Relaxed structures from a DFT study of interstitial Mo in B4C (Cm)

They can include metastable forms and reference structures, such as a clean host or a free molecule. Learned potentials proposed many of the starting structures, and made any amorphous part.

A periodic cell (B96C24Mo, charge +3, net moment 1 μB), relaxed in r2SCAN with forces of up to 0.24 eV/Å left:
121
Lattice="-4.8622 0 8.8409 -8.7521 -5.594 -0.0004 8.7521 -5.594 0.0004" pbc="T T T"
B -4.353 -8.398 0.016
B 4.403 -8.353 0.013
B 0.88 -9.725 0.49
B 0.879 -7.012 0.512
B -3.51 -6.941 0.532
B 5.285 -6.924 0.529
B -3.508 -4.218 0.53
B 5.284 -4.232 0.528
B 0.878 -4.143 0.512
B 0.883 -1.43 0.488
B -1.989 -7.474 1.346
B -6.363 -6.483 1.314
B 2.374 -6.477 1.331
B -6.363 -4.677 1.308
B 2.375 -4.684 1.33
B -1.991 -3.685 1.346
B -0.57 -10.26 1.401
B -1.979 -9.275 1.351
B -4.944 -7.472 1.432
B 3.813 -7.438 1.442
B -0.566 -6.488 1.43
B -0.566 -4.664 1.429
B -4.944 -3.684 1.431
B -1.982 -1.88 1.35
B -0.568 -0.896 1.404
B 3.815 -3.717 1.45
B 0.948 -9.753 2.232
B 0.951 -1.403 2.232
B -3.432 -9.784 2.314
B 0.947 -7.01 2.259
B 5.318 -6.964 2.312
B -3.422 -6.941 2.272
B -3.423 -4.215 2.27
B 0.949 -4.144 2.259
B -6.934 -5.578 2.75
B -2.553 -8.361 2.806
B 1.782 -5.578 2.769
B -2.554 -2.794 2.804
B -4.351 -8.335 2.906
B -8.723 -5.577 2.864
B 0.018 -5.578 2.899
B -4.353 -2.823 2.903
C 1.09 -8.396 3.06
C -3.293 -5.578 3.107
C 1.093 -2.761 3.063
B 4.068 -5.577 3.197
C 5.51 -5.578 3.198
B -0.253 -8.342 3.516
B -4.648 -5.579 3.549
B -0.251 -2.814 3.513
C -6.001 -5.577 4.036
C 2.806 -5.577 4.011
C -1.573 -8.341 4.063
C -1.572 -2.815 4.058
B -6.831 -8.312 4.39
C -5.101 -8.282 4.36
C -9.413 -5.572 4.395
B -2.406 -5.579 4.414
C -0.683 -5.577 4.389
C -5.107 -2.872 4.355
B -6.834 -2.843 4.388
B -11.083 -5.581 4.456
B -1.415 -9.674 4.933
B -1.531 -7.005 4.943
B 2.777 -7.021 4.853
B -5.949 -6.89 4.922
B -5.948 -4.264 4.921
B -1.531 -4.151 4.942
B 2.784 -4.132 4.855
B -1.411 -1.487 4.932
Mo 4.423 -5.579 5.56
B -4.394 -9.012 5.707
B -4.398 -2.146 5.694
B 1.374 -7.493 5.828
B -7.357 -7.435 5.845
B -4.427 -7.336 5.774
B -8.746 -6.474 5.77
B -0.024 -6.477 5.753
B -8.746 -4.682 5.771
B -0.022 -4.68 5.752
B -4.428 -3.82 5.777
B -7.358 -3.718 5.846
B 1.376 -3.66 5.828
B -2.855 -1.301 5.849
B -2.86 -9.849 5.863
B -2.961 -6.459 5.859
B -2.96 -4.692 5.857
B -5.86 -9.708 6.665
B -1.378 -9.691 6.694
B -10.126 -7.057 6.691
B -1.448 -6.993 6.696
B -5.878 -6.907 6.698
B -5.877 -4.246 6.696
B -1.448 -4.16 6.697
B -5.863 -1.444 6.663
B -4.995 -8.298 7.22
B -9.375 -5.578 7.208
B -0.563 -5.577 7.211
B -4.994 -2.855 7.217
B -6.79 -8.346 7.331
B -11.203 -5.574 7.258
B -2.368 -5.577 7.333
B -6.791 -2.807 7.328
C 3.127 -5.577 7.413
C -1.311 -8.349 7.535
C -1.309 -2.803 7.535
C -5.764 -5.577 7.551
B 1.744 -5.577 7.877
B -2.67 -8.343 7.992
B -7.107 -5.579 8.027
B -2.668 -2.812 7.991
C -4.024 -8.359 8.473
C -8.453 -5.58 8.51
C 0.432 -5.577 8.488
C -4.022 -2.794 8.471
B -4.839 -11.172 8.82
C -7.499 -8.378 8.828
C -11.873 -5.576 8.78
B -4.859 -5.577 8.839
C -3.122 -5.576 8.806
C -7.502 -2.776 8.825

A periodic cell (B96C24Mo, charge +2), relaxed in r2SCAN with forces of up to 0.27 eV/Å left:
121
Lattice="-4.8622 0 8.8409 -8.7521 -5.594 -0.0004 8.7521 -5.594 0.0004" pbc="T T T"
B 4.356 -2.799 0.006
B 0.885 -9.73 0.522
B 0.886 -7.052 0.52
B -3.516 -6.959 0.528
B 5.342 -6.944 0.488
B -3.404 -4.242 0.485
B 0.892 -4.206 0.541
B 5.24 -4.23 0.529
Mo -1.289 -2.801 0.525
B 0.895 -1.387 0.541
B -2.006 -9.286 1.349
B -2.006 -7.5 1.346
B 2.39 -6.508 1.336
B -6.362 -4.682 1.336
B -0.556 -10.225 1.423
B -4.951 -7.484 1.436
B 3.805 -7.5 1.431
B -0.556 -6.556 1.425
B -6.356 -6.488 1.356
B 2.396 -4.703 1.353
B -4.949 -3.687 1.433
B 3.802 -3.704 1.439
B -0.499 -4.808 1.501
B -0.499 -0.783 1.502
B -2.051 -4.164 1.673
B -2.047 -1.431 1.668
B 0.958 -9.749 2.272
B -7.775 -6.993 2.303
B -3.443 -6.983 2.279
B 0.957 -7.033 2.27
B 5.241 -6.907 2.334
B -3.514 -4.279 2.335
B 0.976 -4.193 2.304
B 5.311 -4.206 2.279
B -2.565 -8.391 2.796
B -6.91 -5.573 2.793
B 1.843 -5.613 2.791
B -2.47 -2.794 2.76
B -4.367 -8.392 2.909
B -8.687 -5.562 2.945
B 0.065 -5.625 2.944
B -4.375 -2.795 2.88
C 1.07 -8.391 3.082
C 1.059 -2.797 3.095
C -3.34 -5.656 3.151
C 5.408 -5.53 3.155
B -0.274 -8.391 3.577
B -4.668 -5.646 3.618
B 4.079 -5.546 3.617
B -0.254 -2.797 3.662
C -1.614 -8.391 4.08
C -6.006 -5.604 4.087
C 2.742 -5.586 4.088
C -1.611 -2.798 4.107
B -2.44 -11.18 4.431
C -5.093 -8.391 4.399
B 1.952 -8.393 4.373
C -9.462 -5.587 4.402
B -2.438 -5.604 4.431
C -0.706 -5.6 4.404
C -5.077 -2.796 4.366
B 1.931 -2.798 4.425
B -1.574 -9.746 4.946
B -1.572 -7.037 4.944
B 2.823 -6.95 4.904
B -5.927 -4.24 4.902
B -5.963 -6.956 4.952
B -1.577 -4.162 4.955
B 2.79 -4.234 4.952
B -1.574 -1.433 4.955
B -4.434 -3.712 5.742
B -4.434 -1.887 5.74
B -4.446 -9.295 5.769
B -4.446 -7.494 5.765
B 1.369 -7.454 5.763
B -8.82 -6.497 5.772
B -0.067 -6.494 5.752
B -8.819 -4.697 5.752
B -0.067 -4.695 5.769
B -7.382 -3.736 5.762
B -3.018 -10.28 5.856
B -7.403 -7.483 5.856
B -3.018 -6.503 5.856
B -3.014 -4.693 5.855
B 1.349 -3.705 5.859
B -3.014 -0.902 5.857
B 2.872 -6.947 6.641
B -5.878 -4.243 6.64
B -1.505 -9.766 6.685
B -5.886 -6.97 6.694
B -1.503 -7.017 6.684
B -1.508 -4.174 6.703
B 2.866 -4.22 6.695
B -1.509 -1.421 6.702
B -6.899 -2.798 7.135
B -5.027 -8.392 7.215
B -9.376 -5.589 7.211
B -0.624 -5.599 7.211
B -5.007 -2.797 7.153
B -6.813 -8.392 7.328
B -11.166 -5.588 7.319
B -2.416 -5.601 7.318
C -1.472 -8.392 7.484
C -5.74 -5.585 7.518
C 3.011 -5.606 7.518
C -1.404 -2.798 7.537
B -2.806 -8.388 7.942
B -7.093 -5.648 7.966
B 1.657 -5.545 7.968
B -2.747 -2.797 8.022
C -7.844 -2.8 8.418
C -4.099 -8.391 8.509
C -8.421 -5.612 8.493
C 0.328 -5.576 8.494
C -4.097 -2.796 8.519
B -4.852 -11.143 8.83
C -7.526 -8.391 8.815
B -0.581 -8.392 8.761
C -11.881 -5.57 8.808
B -4.853 -5.641 8.829
C -3.131 -5.617 8.807

A periodic cell (B252C63Mo, charge +2), relaxed in r2SCAN with forces of up to 0.20 eV/Å left:
316
Lattice="1.4589 0 13.2618 -10.6971 -8.391 -4.4211 10.6971 -8.391 4.4211" pbc="T T T"
B -8.287 -9.283 -3.065
B -8.289 -7.476 -3.081
B -5.365 -9.765 -2.151
B -5.366 -7.015 -2.155
B -4.492 -11.187 -1.635
B -8.827 -8.364 -1.622
B -4.498 -5.587 -1.644
B -6.285 -11.188 -1.517
B -6.294 -5.593 -1.527
C -5.226 -8.389 -1.331
B -2.22 -5.653 -0.88
B -2.208 -11.187 -0.85
B -6.559 -8.382 -0.836
C -3.548 -5.611 -0.352
C -2.981 -2.797 -0.429
C -3.547 -11.188 -0.346
C -7.897 -8.381 -0.332
C -2.638 -13.979 -0.022
B -4.368 -8.394 -0.003
C -2.637 -8.396 -0.023
B 0.911 -15.311 0.517
B 0.876 -12.617 0.523
B -3.501 -12.543 0.52
B -3.5 -9.832 0.52
B 0.876 -9.758 0.523
B -7.869 -9.748 0.519
B 0.911 -7.066 0.517
B -7.869 -7.022 0.525
B -3.499 -6.963 0.529
B -3.406 -4.243 0.486
B 0.903 -4.208 0.543
Mo -1.287 -2.8 0.519
B 0.903 -1.386 0.543
B -1.995 -13.074 1.344
B 2.384 -12.089 1.347
B -6.363 -10.289 1.335
B 2.383 -10.286 1.347
B -1.994 -9.301 1.344
B -6.363 -6.488 1.345
B 2.408 -6.508 1.34
B -0.536 -15.807 1.423
B -1.99 -14.867 1.35
B -0.572 -12.095 1.428
B -0.572 -10.281 1.428
B -4.944 -9.306 1.425
B -4.946 -7.489 1.432
B -1.991 -7.508 1.35
B -0.535 -6.57 1.423
B 2.41 -4.702 1.356
B -0.489 -4.816 1.504
B -0.49 -0.779 1.503
B -2.045 -4.167 1.676
B 0.98 -15.33 2.277
B -3.433 -12.553 2.27
B 0.942 -12.606 2.27
B 5.311 -12.564 2.25
B -7.795 -9.763 2.264
B -3.432 -9.822 2.27
B 0.941 -9.77 2.27
B 5.311 -9.811 2.251
B -7.801 -7.013 2.27
B -3.435 -6.992 2.279
B 0.981 -7.046 2.277
B 5.33 -6.969 2.266
B -3.515 -4.282 2.341
B 0.993 -4.199 2.307
B 5.332 -4.22 2.27
B 0.992 -1.395 2.307
B -2.555 -13.969 2.792
B 1.801 -11.188 2.792
B -2.555 -8.406 2.792
B 6.198 -8.398 2.777
B 1.87 -5.62 2.799
B -2.467 -2.796 2.76
B 0.012 -11.188 2.899
B -4.355 -8.407 2.9
B 4.402 -8.392 2.893
B 0.087 -5.636 2.945
C 1.08 -13.972 3.104
C -3.303 -11.188 3.1
C 5.326 -11.187 3.058
C -7.662 -8.392 3.089
C 1.08 -8.404 3.104
C 5.471 -5.595 3.09
C 1.074 -2.797 3.096
C -3.355 -5.664 3.159
B 3.994 -11.187 3.541
B -9.008 -8.365 3.542
B 8.477 -8.332 3.541
B -0.264 -13.96 3.584
B -4.645 -11.188 3.578
B -0.264 -8.415 3.584
B -4.687 -5.638 3.635
B 4.138 -5.602 3.585
B -0.239 -2.796 3.665
C -1.606 -13.975 4.08
C -5.986 -11.188 4.08
C 2.702 -11.188 4.111
C -1.606 -8.4 4.08
C 7.149 -8.373 4.069
C -6.029 -5.592 4.097
C 2.8 -5.604 4.089
C -1.598 -2.796 4.101
B 6.221 -11.187 4.339
B 1.947 -13.982 4.425
C 3.681 -13.978 4.392
B -2.435 -11.188 4.421
C -0.702 -11.188 4.396
B -6.808 -8.393 4.417
C -5.077 -8.398 4.395
B 1.947 -8.394 4.425
C 3.681 -8.396 4.392
B -2.431 -5.617 4.431
C -0.69 -5.616 4.398
B 6.328 -5.591 4.418
B 1.958 -2.797 4.42
C 3.687 -2.796 4.39
B -1.56 -12.62 4.947
B -5.937 -9.831 4.944
B -1.56 -9.756 4.947
B 7.29 -9.741 4.908
B -5.946 -6.958 4.948
B -1.556 -7.048 4.949
B 2.827 -6.962 4.947
B -1.56 -4.175 4.942
B 2.829 -4.236 4.94
B 2.804 -12.549 4.954
B 2.805 -9.827 4.954
B 7.198 -7.022 4.95
B -0.048 -15.87 5.764
B 4.322 -13.082 5.76
B -0.051 -12.088 5.767
B -0.051 -10.287 5.767
B -4.428 -9.297 5.765
B 4.322 -9.293 5.76
B -4.427 -7.496 5.761
B 4.333 -7.495 5.766
B -0.047 -6.504 5.763
B -3.003 -4.696 5.849
B -0.045 -4.702 5.757
B 5.753 -4.679 5.846
B 1.382 -3.709 5.846
B 4.335 -3.695 5.756
B 1.381 -1.884 5.846
B -0.044 -0.89 5.758
B 1.378 -14.894 5.853
B 1.367 -13.081 5.86
B -3.004 -12.096 5.855
B 5.74 -12.081 5.857
B -3.005 -10.281 5.855
B 5.74 -10.295 5.857
B -7.378 -9.297 5.851
B 1.368 -9.295 5.86
B -7.383 -7.484 5.852
B 1.377 -7.482 5.852
B -2.999 -6.515 5.86
B 5.752 -6.496 5.853
B 8.651 -9.82 6.094
B -1.487 -12.608 6.695
B 2.885 -12.559 6.697
B -5.872 -9.814 6.696
B -1.488 -9.767 6.695
B 2.885 -9.815 6.697
B -5.861 -6.97 6.689
B -1.482 -7.024 6.697
B 2.895 -6.971 6.691
B 7.263 -6.992 6.701
B -1.486 -4.179 6.679
B 2.902 -4.221 6.685
B 7.183 -9.702 6.762
B 3.757 -13.98 7.211
B -0.613 -11.188 7.213
B -4.986 -8.394 7.209
B 3.757 -8.395 7.211
B -0.608 -5.601 7.201
B 3.776 -2.796 7.203
B 1.965 -13.986 7.324
B -2.41 -11.188 7.322
B 6.306 -11.188 7.312
B -6.779 -8.387 7.317
B 1.965 -8.391 7.325
B -2.403 -5.599 7.321
B 6.341 -5.578 7.322
B 1.988 -2.797 7.305
B 10.783 -8.35 7.366
C -1.354 -13.981 7.522
C -5.772 -11.188 7.536
C 3.012 -11.187 7.523
C -1.354 -8.394 7.521
C -5.724 -5.597 7.508
C 3.035 -5.592 7.51
C -1.355 -2.797 7.482
C 7.342 -8.321 7.58
B 1.668 -11.188 7.997
B -2.698 -8.399 7.992
B 1.689 -5.619 7.963
B 6.01 -8.349 8.054
C 0.332 -11.188 8.505
C -4.038 -8.395 8.497
C 4.669 -8.392 8.518
C 0.353 -5.612 8.475
B -0.485 -13.982 8.84
C 1.248 -13.983 8.817
B -4.867 -11.188 8.842
C -3.132 -11.188 8.81
B 3.879 -11.188 8.844
C 5.614 -11.187 8.815
C -7.493 -8.369 8.81
B -0.485 -8.393 8.839
C 1.248 -8.391 8.817
C 10.007 -8.368 8.82
B -4.86 -5.6 8.829
C -3.131 -5.598 8.804
B 3.889 -5.592 8.838
C 5.62 -5.587 8.816
B -0.465 -2.797 8.774
C 1.261 -2.797 8.78
B 8.266 -8.368 8.852
B -3.994 -4.159 9.346
B 0.41 -4.245 9.304
B 0.41 -1.35 9.304
B 0.39 -15.417 9.36
B -3.985 -12.623 9.361
B 4.75 -12.623 9.37
B 0.386 -12.547 9.365
B -3.985 -9.753 9.361
B 0.387 -9.828 9.365
B 4.749 -9.752 9.37
B 9.138 -9.81 9.363
B -3.983 -7.034 9.356
B 0.39 -6.959 9.36
B 4.752 -7.026 9.369
B 9.141 -6.937 9.37
B 4.76 -4.154 9.365
B 1.898 -14.883 10.184
B 1.895 -13.083 10.184
B -2.476 -12.087 10.179
B 6.272 -12.09 10.179
B -2.476 -10.288 10.179
B 6.271 -10.284 10.179
B 1.896 -9.291 10.184
B 1.897 -7.491 10.184
B -2.476 -6.493 10.174
B 6.271 -6.488 10.183
B -2.486 -4.696 10.154
B 6.268 -4.687 10.187
B -1.048 -3.738 10.166
B 1.898 -3.709 10.155
B -1.048 -1.856 10.166
B 1.898 -1.885 10.156
B -1.055 -14.894 10.27
B -1.056 -13.077 10.273
B 3.314 -12.094 10.28
B -5.42 -10.281 10.276
B 3.313 -10.281 10.28
B -1.056 -9.299 10.272
B 7.695 -9.289 10.27
B -1.056 -7.482 10.27
B 7.697 -7.47 10.281
B -5.417 -6.503 10.262
B 3.315 -6.501 10.273
B 3.319 -4.688 10.271
B 0.46 -15.402 11.11
B 0.46 -12.56 11.113
B 4.837 -12.609 11.112
B 0.461 -9.815 11.113
B 4.836 -9.766 11.113
B 9.212 -9.805 11.101
B 0.459 -6.974 11.11
B 4.836 -7.014 11.11
B 9.214 -6.96 11.118
B 0.454 -4.244 11.05
B 4.825 -4.17 11.117
B 0.454 -1.35 11.05
B -0.572 -2.797 11.546
B 1.337 -13.981 11.63
B 5.712 -11.187 11.625
B 1.336 -8.394 11.63
B 10.089 -8.383 11.623
B 5.711 -5.591 11.63
B 1.321 -2.797 11.568
B -0.46 -13.981 11.747
B 3.914 -11.188 11.749
B -0.46 -8.395 11.746
B 8.293 -8.386 11.742
B 3.917 -5.598 11.737
C 0.594 -11.188 11.938
C 4.973 -8.387 11.929
C 0.594 -5.585 11.937
B 3.631 -13.962 12.396
B 8.001 -11.187 12.392
B 3.631 -8.413 12.396
B 7.999 -5.585 12.413
B 3.583 -2.794 12.439
C 2.296 -13.967 12.912
C 6.666 -11.188 12.909
C 2.296 -8.409 12.912
C 11.05 -8.372 12.897
C 6.659 -5.59 12.918
C 2.231 -2.797 12.938
C 3.197 -11.188 13.242
B 5.837 -8.385 13.249
C 7.566 -8.386 13.225
C 3.204 -5.616 13.231
B 1.483 -16.729 13.251
B 1.46 -11.188 13.258
B 1.483 -5.648 13.251
B 6.703 -9.825 13.767
B 6.714 -6.951 13.777
B 8.211 -9.288 14.576
B 8.22 -7.491 14.596
B 5.262 -13.085 14.68
B 5.262 -9.29 14.68
B 5.279 -7.482 14.683
B 5.278 -3.704 14.697
C 11.291 -8.4 16.358

A periodic cell (B252C63Mo), relaxed in r2SCAN:
316
Lattice="1.4589 0 13.2618 -10.6971 -8.391 -4.4211 10.6971 -8.391 4.4211" pbc="T T T"
B -8.315 -9.289 -3.079
B -8.317 -7.49 -3.077
B -5.375 -9.764 -2.144
B -5.378 -7.024 -2.131
B -4.503 -11.187 -1.628
B -8.88 -8.391 -1.632
B -4.504 -5.601 -1.623
B -6.298 -11.185 -1.518
B -6.301 -5.599 -1.511
C -5.247 -8.396 -1.308
B -2.21 -5.603 -0.853
B -2.221 -11.184 -0.841
B -6.59 -8.391 -0.834
C -3.558 -11.181 -0.335
C -7.934 -8.392 -0.342
C -3.548 -5.599 -0.346
C -2.64 -2.777 -0.087
C -2.644 -13.977 -0.028
B -0.019 -11.185 0.014
B -4.376 -8.385 0.013
C -2.643 -8.389 -0.014
B 0 -5.591 -0.001
B 0.868 -15.342 0.524
B 0.857 -12.62 0.532
B -3.503 -12.542 0.523
B -7.88 -9.75 0.523
B -3.505 -9.822 0.532
B 0.858 -9.749 0.536
B -7.883 -7.031 0.522
B 0.871 -7.026 0.525
B -3.502 -6.949 0.537
B -3.509 -4.22 0.472
B 0.87 -4.152 0.521
B 0.878 -1.434 0.517
B -1.998 -14.882 1.339
B -1.997 -13.081 1.345
B 2.375 -12.089 1.345
B -6.368 -10.28 1.343
B 2.373 -10.286 1.346
B -6.371 -6.49 1.349
B 2.379 -6.484 1.34
B 2.378 -4.686 1.343
B -1.996 -3.679 1.288
B -1.986 -1.864 1.282
B -0.574 -15.873 1.425
B -0.579 -12.093 1.444
B -0.582 -10.277 1.445
B -4.947 -9.29 1.44
B -1.999 -9.287 1.352
B -4.947 -7.473 1.444
B -1.996 -7.488 1.352
B -0.573 -6.499 1.433
B -0.578 -4.679 1.424
B -0.563 -0.9 1.415
B -3.436 -4.231 2.186
B 0.94 -15.36 2.27
B -3.432 -12.557 2.272
B 0.94 -12.61 2.277
B 5.318 -12.571 2.264
B -7.806 -9.763 2.272
B -3.435 -9.806 2.281
B 0.94 -9.765 2.279
B 5.314 -9.798 2.256
B -7.814 -7.015 2.269
B -3.43 -6.955 2.288
B 0.946 -7.011 2.27
B 5.317 -6.958 2.259
B 0.939 -4.168 2.271
B 5.318 -4.216 2.273
B 0.943 -1.421 2.267
B -2.526 -2.731 2.687
B -2.56 -13.983 2.786
B 1.818 -11.189 2.792
B -2.557 -8.386 2.797
B 6.191 -8.374 2.767
B 1.818 -5.587 2.788
B 0.02 -11.19 2.912
B -4.354 -8.377 2.912
B 4.394 -8.381 2.89
B 0.022 -5.596 2.905
C 5.441 -11.18 3.047
C 1.065 -13.988 3.095
C -3.3 -11.186 3.101
C -7.676 -8.39 3.1
C 1.075 -8.384 3.093
C -3.317 -5.59 3.099
C 5.449 -5.59 3.094
C 1.076 -2.79 3.099
B 8.496 -8.36 3.534
B -0.276 -13.989 3.574
B -4.643 -11.179 3.575
B 4.109 -11.194 3.561
B -9.02 -8.385 3.57
B -0.265 -8.413 3.567
B 4.107 -5.59 3.57
B -0.269 -2.837 3.556
B -4.652 -5.343 3.748
C 7.157 -8.35 4.031
C -1.615 -13.993 4.08
C -5.982 -11.185 4.078
C 2.772 -11.191 4.076
C -1.597 -8.417 4.083
C -6.05 -5.619 4.1
C 2.768 -5.588 4.075
C -1.599 -2.797 4.076
B 6.333 -11.175 4.336
B 1.933 -13.991 4.417
C 3.666 -13.988 4.394
B -2.434 -11.195 4.423
C -0.7 -11.198 4.403
B -6.805 -8.393 4.424
C -5.071 -8.39 4.402
B 1.942 -8.387 4.413
C 3.667 -8.377 4.378
B -2.401 -5.675 4.442
C -0.679 -5.623 4.415
B 6.32 -5.584 4.414
Mo -3.617 -3.674 4.398
B 1.947 -2.797 4.42
C 3.68 -2.793 4.394
B -1.564 -12.633 4.946
B 2.804 -12.553 4.94
B -5.933 -9.828 4.944
B 2.815 -9.826 4.932
B 7.225 -9.722 4.853
B -5.939 -6.954 4.943
B 7.192 -7.017 4.932
B 2.815 -6.949 4.936
B 2.828 -4.229 4.941
B -1.556 -9.768 4.951
B -1.517 -7.083 4.967
B -1.478 -4.208 5.007
B 4.316 -13.082 5.746
B 5.751 -10.214 5.703
B 4.323 -9.266 5.719
B 4.326 -7.477 5.749
B -0.057 -15.891 5.756
B 1.365 -14.901 5.845
B 1.364 -13.086 5.847
B -0.053 -12.1 5.766
B 5.729 -12.074 5.751
B -0.047 -10.299 5.769
B -4.428 -9.303 5.768
B 1.378 -9.302 5.847
B -4.422 -7.509 5.771
B -0.017 -6.529 5.788
B 5.748 -6.492 5.843
B 0.005 -4.727 5.8
B 5.751 -4.677 5.848
B 4.334 -3.688 5.76
B -0.051 -0.908 5.764
B -3.006 -12.103 5.854
B -3.004 -10.288 5.858
B -7.377 -9.307 5.851
B -7.377 -7.493 5.859
B 1.389 -7.493 5.851
B -2.949 -6.601 5.891
B 1.396 -3.71 5.857
B 1.375 -1.892 5.852
B -2.931 -4.839 6.058
B 7.27 -9.711 6.589
B -1.491 -12.622 6.693
B 2.879 -12.565 6.686
B -5.865 -9.822 6.695
B -1.483 -9.786 6.7
B 2.897 -9.813 6.68
B -1.44 -7.075 6.717
B -5.863 -6.985 6.696
B 2.896 -6.967 6.685
B 7.256 -7.006 6.686
B 2.905 -4.216 6.689
B -1.403 -4.224 6.754
B 6.141 -11.005 7.121
B 3.757 -13.987 7.218
B -0.617 -11.203 7.216
B -4.988 -8.403 7.215
B 3.771 -8.383 7.194
B -0.542 -5.637 7.239
B 3.771 -2.792 7.208
B 1.96 -13.986 7.314
B -2.412 -11.2 7.326
B -6.783 -8.402 7.324
B 1.976 -8.395 7.32
B 10.716 -8.394 7.316
B 6.34 -5.587 7.32
B 1.976 -2.799 7.321
B -2.345 -5.66 7.397
C -1.361 -13.998 7.516
C -5.73 -11.192 7.523
C 2.964 -11.185 7.5
C -1.336 -8.431 7.544
C 7.368 -8.39 7.494
C 3.034 -5.59 7.506
C -1.366 -2.819 7.524
C -5.758 -5.647 7.569
B 1.632 -11.19 7.985
B -2.69 -8.411 7.996
B 6.025 -8.385 7.994
B 1.706 -5.609 8.009
C 0.312 -11.193 8.519
C 5.438 -10.925 8.541
C -4.031 -8.397 8.501
C 4.688 -8.34 8.505
C 0.378 -5.614 8.534
B -0.49 -13.99 8.837
C 1.244 -13.985 8.811
B -4.862 -11.187 8.843
C -3.129 -11.19 8.819
B 3.834 -11.177 8.832
B -9.23 -8.388 8.831
C -7.501 -8.39 8.814
C 1.255 -8.401 8.827
B 8.242 -8.402 8.825
C 9.989 -8.399 8.807
C -3.111 -5.625 8.845
B 3.885 -5.579 8.84
C 5.619 -5.585 8.816
B -0.485 -2.801 8.839
C 1.249 -2.802 8.809
B -0.476 -8.408 8.86
B -4.858 -5.616 8.856
B 4.698 -9.704 9.349
B 0.387 -15.422 9.359
B 4.788 -12.662 9.387
B -3.992 -12.621 9.366
B 0.38 -12.555 9.367
B -3.985 -9.754 9.368
B 0.386 -9.836 9.383
B 9.146 -9.816 9.36
B -3.986 -7.048 9.381
B 0.397 -6.972 9.382
B 4.75 -7.003 9.364
B 9.125 -6.965 9.357
B -3.983 -4.174 9.372
B 0.395 -4.239 9.367
B 4.761 -4.15 9.364
B 0.391 -1.362 9.352
B 1.899 -14.888 10.183
B 1.896 -13.087 10.178
B -2.482 -12.089 10.187
B -2.479 -10.289 10.191
B 6.252 -10.34 10.192
B 1.89 -9.297 10.205
B 1.899 -7.5 10.198
B -2.48 -6.51 10.206
B 6.265 -6.491 10.183
B -2.476 -4.707 10.194
B 6.269 -4.693 10.183
B 1.899 -3.693 10.181
B 1.899 -1.897 10.174
B -1.059 -14.896 10.267
B -1.061 -13.081 10.273
B 3.322 -12.099 10.267
B -5.433 -10.276 10.274
B 3.302 -10.274 10.278
B -1.056 -9.304 10.29
B 7.676 -9.314 10.272
B -1.054 -7.491 10.286
B 7.683 -7.49 10.265
B -5.431 -6.513 10.285
B 3.312 -6.492 10.277
B 3.317 -4.677 10.274
B -1.052 -3.711 10.267
B -1.055 -1.885 10.26
B 6.259 -12.258 10.591
B 0.46 -15.407 11.107
B 0.458 -12.564 11.113
B 0.456 -9.817 11.13
B 4.855 -9.766 11.098
B 9.203 -9.83 11.11
B 0.462 -6.974 11.125
B 4.829 -7.01 11.111
B 9.205 -6.978 11.106
B 0.467 -4.219 11.109
B 4.834 -4.169 11.114
B 0.466 -1.371 11.099
B 4.744 -12.627 11.219
B 1.328 -13.984 11.628
B 1.333 -8.395 11.645
B 10.078 -8.4 11.627
B 5.707 -5.591 11.628
B 1.339 -2.793 11.622
B -0.465 -13.985 11.741
B 5.63 -11.194 11.741
B 8.28 -8.397 11.736
B 3.91 -5.59 11.744
B -0.451 -2.794 11.716
B 3.87 -11.178 11.774
B -0.463 -8.393 11.759
C 0.581 -11.194 11.948
C 4.959 -8.39 11.928
C 0.593 -5.591 11.939
B 7.988 -11.191 12.436
B 3.617 -8.394 12.413
B 7.994 -5.592 12.414
B 3.622 -2.795 12.412
B 3.6 -14 12.451
C 2.256 -13.977 12.93
C 2.283 -8.391 12.933
C 11.032 -8.392 12.912
C 6.654 -5.586 12.917
C 2.282 -2.794 12.916
C 6.653 -11.18 12.962
C 3.16 -11.176 13.25
C 7.559 -8.386 13.225
C 3.19 -5.588 13.236
B 5.824 -8.382 13.251
B 6.704 -9.809 13.79
B 6.701 -6.947 13.773
B 8.215 -9.28 14.594
B 8.211 -7.483 14.587
B 5.261 -13.087 14.694
B 5.254 -9.288 14.686
B 5.258 -7.472 14.684
B 5.262 -3.701 14.695
C 11.304 -8.393 16.349
